Relaxed structures from a DFT study of gaseous GaI3; name: gallium triiodide

They can include metastable forms and fragments. An ion may have rearranged or come apart. Learned potentials proposed many of the starting structures.

The neutral form of GaI3 (1 Ga and 3 I atoms, singlet), relaxed in ωB97X-D3(BJ):
4
pbc="F F F"
Ga 0.001 -0.002 -0.001
I -2.321 -0.751 -0.04
I 1.267 -0.064 2.084
I 1.054 0.818 -2.044

The cation of GaI3 (1 Ga and 3 I atoms, charge +1, doublet), relaxed in ωB97X-D3(BJ):
4
pbc="F F F"
Ga 0.176 -0.008 0.3
I -2.104 -0.504 -0.559
I 1.379 -0.082 2.342
I 0.549 0.595 -2.083

The anion of GaI3 (1 Ga and 3 I atoms, charge -1, doublet), relaxed in ωB97X-D3(BJ):
4
pbc="F F F"
Ga -0.204 0.641 0.136
I -2.243 -0.951 -0.077
I 1.319 -0.269 2.031
I 1.128 0.579 -2.091
